Relaxed structures: I4/m Ga2Te5(101) on Fd-3m Si(100)

3 cells of Ga2Te5(101) on 8 of Si(100), with [010] along [011]; the film is strained by −2.9% and −4.2% in the plane and +2.1% along its normal. The learned potential PET-MAD placed the film on the substrate, for up to three pairs of terminations. DFT then relaxed up to 6 Å on each side of the interface, with the rest of the substrate held and the rest of the film rigid, and the same atoms of each slab alone.

The interface (30 Ga, 16 H, 136 Si and 75 Te atoms), relaxed in r2SCAN+rVV10:
257
Lattice="-7.6806 0 0 -3.8403 -15.3612 0 0 0 64" pbc="T T F"
H -9.598 -13.702 6.951
H -5.758 -13.702 6.951
H -9.598 -9.861 6.951
H -5.758 -9.861 6.951
H -5.758 -6.021 6.951
H -1.918 -6.021 6.951
H -5.758 -2.181 6.951
H -1.918 -2.181 6.951
H -9.606 -11.671 8.101
H -5.766 -11.671 8.101
H -9.606 -7.83 8.101
H -5.766 -7.83 8.101
H -5.766 -3.99 8.101
H -1.926 -3.99 8.101
H -5.766 -0.15 8.101
H -1.926 -0.15 8.101
Si -9.601 -13.138 8.325
Si -5.761 -13.138 8.325
Si -9.601 -9.298 8.325
Si -5.761 -9.298 8.325
Si -5.761 -5.457 8.325
Si -1.92 -5.457 8.325
Si -5.761 -1.617 8.325
Si -1.92 -1.617 8.325
Si -7.682 -13.466 9.616
Si -3.842 -13.466 9.616
Si -7.682 -9.625 9.616
Si -3.842 -9.625 9.616
Si -7.682 -5.785 9.616
Si -3.842 -5.785 9.616
Si -7.682 -1.945 9.616
Si -3.842 -1.945 9.616
Si -7.68 -11.543 10.972
Si -3.84 -11.543 10.972
Si -7.68 -7.703 10.972
Si -3.84 -7.703 10.972
Si -7.68 -3.863 10.972
Si -3.84 -3.863 10.972
Si -7.68 -0.022 10.972
Si -3.84 -0.022 10.972
Si -9.601 -15.359 12.328
Si -5.761 -15.359 12.328
Si -9.601 -11.519 12.328
Si -5.761 -11.519 12.328
Si -5.761 -7.679 12.328
Si -1.921 -7.679 12.328
Si -5.761 -3.838 12.328
Si -1.921 -3.838 12.328
Si -9.601 -13.441 13.683
Si -5.76 -13.441 13.683
Si -9.601 -9.601 13.683
Si -5.76 -9.601 13.683
Si -5.76 -5.76 13.683
Si -1.92 -5.76 13.683
Si -5.76 -1.92 13.683
Si -1.92 -1.92 13.683
Si -7.681 -13.441 15.041
Si -3.84 -13.441 15.041
Si -7.681 -9.601 15.041
Si -3.84 -9.601 15.041
Si -7.681 -5.76 15.041
Si -3.84 -5.76 15.041
Si -7.681 -1.92 15.041
Si -3.84 -1.92 15.041
Si -7.681 -11.521 16.398
Si -3.84 -11.521 16.398
Si -7.681 -7.681 16.398
Si -3.84 -7.681 16.398
Si -7.681 -3.84 16.398
Si -3.84 -3.84 16.398
Si -3.84 0 16.398
Si 0 0 16.398
Si -9.601 -11.521 17.756
Si -5.76 -11.521 17.756
Si -5.76 -7.681 17.756
Si -1.92 -7.681 17.756
Si -5.76 -3.84 17.756
Si -1.92 -3.84 17.756
Si -5.76 0 17.756
Si -1.92 0 17.756
Si -9.601 -13.441 19.114
Si -5.76 -13.441 19.114
Si -9.601 -9.601 19.114
Si -5.76 -9.601 19.114
Si -5.76 -5.76 19.114
Si -1.92 -5.76 19.114
Si -5.76 -1.92 19.114
Si -1.92 -1.92 19.114
Si -7.681 -13.441 20.472
Si -3.84 -13.441 20.472
Si -7.681 -9.601 20.472
Si -3.84 -9.601 20.472
Si -7.681 -5.76 20.472
Si -3.84 -5.76 20.472
Si -7.681 -1.92 20.472
Si -3.84 -1.92 20.472
Si -7.681 -11.521 21.829
Si -3.84 -11.521 21.829
Si -7.681 -7.681 21.829
Si -3.84 -7.681 21.829
Si -7.681 -3.84 21.829
Si -3.84 -3.84 21.829
Si -3.84 0 21.829
Si 0 0 21.829
Si -9.601 -11.521 23.187
Si -5.76 -11.521 23.187
Si -5.76 -7.681 23.187
Si -1.92 -7.681 23.187
Si -5.76 -3.84 23.187
Si -1.92 -3.84 23.187
Si -5.76 0 23.187
Si -1.92 0 23.187
Si -9.601 -13.441 24.545
Si -5.76 -13.441 24.545
Si -9.601 -9.601 24.545
Si -5.76 -9.601 24.545
Si -5.76 -5.76 24.545
Si -1.92 -5.76 24.545
Si -5.76 -1.92 24.545
Si -1.92 -1.92 24.545
Si -7.68 -13.424 25.862
Si -7.682 -9.65 25.924
Si -3.823 -9.588 25.886
Si -3.843 -5.814 25.888
Si -7.682 -5.694 25.89
Si -7.693 -1.916 25.909
Si -3.842 -1.871 25.938
Si -3.838 -13.437 25.961
Si -7.655 -7.643 27.143
Si -3.888 -3.881 27.177
Si -7.697 -15.249 27.298
Si -7.665 -11.602 27.314
Si -3.749 -11.449 27.282
Si -3.804 -7.714 27.296
Si -7.708 -3.8 27.326
Si -0.06 -0.042 27.315
Si -9.643 -15.296 28.636
Si -5.68 -11.484 28.593
Si -9.491 -7.735 28.584
Si -5.795 -7.677 28.558
Si -5.731 -3.776 28.641
Si -2.038 -3.805 28.589
Si -5.816 -15.321 28.741
Si -9.561 -11.579 28.776
Si -6.349 -9.565 29.828
Si -8.778 -9.603 29.865
Si -5.762 -5.758 29.893
Si -1.901 -5.788 29.87
Si -2.681 -1.937 29.872
Si -5.147 -1.845 29.855
Si -5.148 -13.346 29.959
Si -10.291 -13.487 30.065
Te -3.828 -6.35 31.467
Te -7.672 -5.76 31.575
Te -6.638 -12.496 31.906
Ga -1.411 -2.465 31.899
Te -6.513 -1.599 32.036
Ga -9.033 -14.155 32.111
Ga -5.744 -9.887 32.121
Te -9.12 -9.164 32.359
Te -3.368 -11.13 32.65
Te -3.165 -0.568 32.964
Te -4.412 -4.385 34.005
Te -4.457 -14.742 34.151
Te -5.906 -8.71 34.432
Te -1.84 -3.576 34.527
Te -9.474 -13.637 34.753
Ga -4.329 -10.613 35.167
Ga -4.428 -0.546 35.266
Te -5.881 -12.85 35.642
Te -2.108 -8.039 35.731
Te -5.983 -2.67 35.706
Ga -9.023 -5.632 36.027
Te -2.925 -11.01 37.418
Te -6.765 -5.889 37.418
Te -2.925 -0.769 37.418
Ga -4.436 -13.109 37.865
Ga -8.276 -7.989 37.865
Ga -4.436 -2.869 37.865
Te -6.975 -10.242 38.205
Te -3.134 -5.122 38.205
Te -6.975 -0.001 38.205
Te -8.242 -14.181 39.197
Te -4.401 -9.06 39.197
Te -8.242 -3.94 39.197
Te -5.677 -12.997 40.196
Te -9.517 -7.877 40.196
Te -5.677 -2.756 40.196
Ga -4.38 -15.255 40.534
Ga -8.22 -10.135 40.534
Ga -4.38 -5.015 40.534
Te -9.73 -12.231 40.976
Te -5.889 -7.111 40.976
Te -2.049 -1.99 40.976
Te -10.606 -15.34 42.742
Te -6.765 -10.22 42.742
Te -2.925 -5.099 42.742
Ga -8.276 -12.319 43.188
Ga -4.436 -7.199 43.188
Ga -0.596 -2.078 43.188
Te -6.974 -14.572 43.529
Te -3.134 -9.452 43.529
Te -6.974 -4.331 43.529
Te -4.401 -13.391 44.521
Te -8.242 -8.27 44.521
Te -4.401 -3.15 44.521
Te -9.517 -12.207 45.519
Te -5.677 -7.087 45.519
Te -1.837 -1.966 45.519
Ga -8.22 -14.465 45.858
Ga -4.38 -9.345 45.858
Ga -8.22 -4.224 45.858
Te -5.89 -11.441 46.3
Te -2.049 -6.32 46.3
Te -5.889 -1.2 46.3
Te -6.765 -14.55 48.065
Te -2.925 -9.429 48.065
Te -6.765 -4.309 48.065
Ga -4.436 -11.529 48.512
Ga -8.276 -6.409 48.512
Ga -4.436 -1.288 48.512
Te -10.815 -13.782 48.852
Te -6.974 -8.662 48.852
Te -3.134 -3.541 48.852
Te -8.242 -12.601 49.844
Te -4.401 -7.48 49.844
Te -8.242 -2.36 49.844
Te -5.677 -11.417 50.843
Te -1.837 -6.296 50.843
Te -5.677 -1.176 50.843
Ga -4.38 -13.675 51.181
Ga -8.22 -8.555 51.181
Ga -4.38 -3.434 51.181
Te -9.73 -10.651 51.623
Te -5.89 -5.53 51.623
Te -2.049 -0.41 51.623
Te -10.607 -13.786 53.389
Te -6.767 -8.665 53.389
Te -2.926 -3.545 53.389
Ga -8.272 -10.728 53.853
Ga -4.432 -5.608 53.853
Ga -0.592 -0.487 53.853
Te -6.974 -13.018 54.047
Te -3.134 -7.898 54.047
Te -6.974 -2.777 54.047
Te -4.518 -11.803 55.296
Te -8.358 -6.682 55.296
Te -4.518 -1.562 55.296
Ga -8.826 -13.22 55.865
Ga -4.985 -8.1 55.865
Ga -1.145 -2.979 55.865
Te -9.518 -10.745 56.199
Te -5.678 -5.624 56.199
Te -1.838 -0.504 56.199
Te -9.627 -15.176 57.2
Te -5.787 -10.055 57.2
Te -1.947 -4.935 57.2

The strained slab of I4/m Ga2Te5(101) alone (30 Ga and 75 Te atoms), relaxed in r2SCAN+rVV10:
105
Lattice="-7.6806 0 0 -3.8403 -15.3612 0 0 0 38.4" pbc="T T F"
Te -6.841 -11.391 6.528
Te -3 -6.271 6.529
Te -6.84 -1.15 6.529
Te -3.116 -10.706 7.52
Te -6.956 -5.585 7.52
Te -3.116 -0.464 7.521
Ga -7.592 -13.347 7.906
Ga -3.752 -8.227 7.906
Ga -7.591 -3.106 7.906
Te -4.26 -14.784 8.389
Te -8.101 -9.663 8.389
Te -4.261 -4.544 8.39
Te -9.487 -13.541 9.667
Te -5.647 -8.421 9.667
Te -1.806 -3.301 9.667
Ga -4.354 -10.713 9.872
Ga -8.194 -5.593 9.872
Ga -4.354 -0.472 9.872
Te -5.862 -12.768 10.335
Te -2.021 -7.648 10.335
Te -5.861 -2.528 10.335
Te -2.882 -10.8 12.092
Te -6.722 -5.679 12.092
Te -2.882 -0.559 12.092
Ga -4.393 -12.899 12.539
Ga -8.233 -7.779 12.539
Ga -4.393 -2.659 12.539
Te -10.772 -15.152 12.879
Te -6.931 -10.032 12.879
Te -3.091 -4.912 12.879
Te -8.199 -13.971 13.871
Te -4.358 -8.851 13.871
Te -8.199 -3.73 13.871
Te -5.634 -12.787 14.869
Te -9.474 -7.667 14.869
Te -5.634 -2.546 14.869
Ga -4.337 -15.046 15.208
Ga -8.177 -9.925 15.208
Ga -4.337 -4.805 15.208
Te -9.687 -12.021 15.65
Te -5.846 -6.901 15.65
Te -2.006 -1.78 15.65
Te -10.563 -15.13 17.416
Te -6.722 -10.01 17.416
Te -2.882 -4.889 17.416
Ga -8.233 -12.109 17.862
Ga -4.393 -6.989 17.862
Ga -0.553 -1.869 17.862
Te -6.931 -14.362 18.203
Te -3.091 -9.242 18.203
Te -6.931 -4.122 18.203
Te -4.358 -13.181 19.195
Te -8.199 -8.06 19.195
Te -4.358 -2.94 19.195
Te -9.474 -11.997 20.193
Te -5.634 -6.877 20.193
Te -1.794 -1.756 20.193
Ga -8.177 -14.255 20.532
Ga -4.337 -9.135 20.532
Ga -8.177 -4.015 20.532
Te -5.846 -11.231 20.973
Te -2.006 -6.111 20.973
Te -5.846 -0.99 20.973
Te -6.722 -14.34 22.739
Te -2.882 -9.22 22.739
Te -6.722 -4.099 22.739
Ga -4.393 -11.319 23.186
Ga -8.233 -6.199 23.186
Ga -4.393 -1.078 23.186
Te -10.772 -13.572 23.526
Te -6.931 -8.452 23.526
Te -3.091 -3.331 23.526
Te -8.199 -12.391 24.518
Te -4.358 -7.27 24.518
Te -8.199 -2.15 24.518
Te -5.634 -11.207 25.517
Te -1.794 -6.087 25.517
Te -5.634 -0.966 25.517
Ga -4.337 -13.465 25.855
Ga -8.177 -8.345 25.855
Ga -4.337 -3.225 25.855
Te -9.687 -10.441 26.297
Te -5.846 -5.32 26.297
Te -2.006 -0.2 26.297
Te -10.564 -13.576 28.063
Te -6.724 -8.456 28.063
Te -2.883 -3.335 28.063
Ga -8.229 -10.518 28.527
Ga -4.389 -5.398 28.527
Ga -0.549 -0.278 28.527
Te -6.931 -12.809 28.721
Te -3.091 -7.688 28.721
Te -6.931 -2.568 28.721
Te -4.475 -11.593 29.97
Te -8.315 -6.473 29.97
Te -4.475 -1.352 29.97
Ga -8.782 -13.01 30.539
Ga -4.942 -7.89 30.539
Ga -1.102 -2.769 30.539
Te -9.475 -10.535 30.873
Te -5.635 -5.414 30.873
Te -1.794 -0.294 30.873
Te -9.584 -14.966 31.873
Te -5.744 -9.846 31.873
Te -1.904 -4.725 31.873
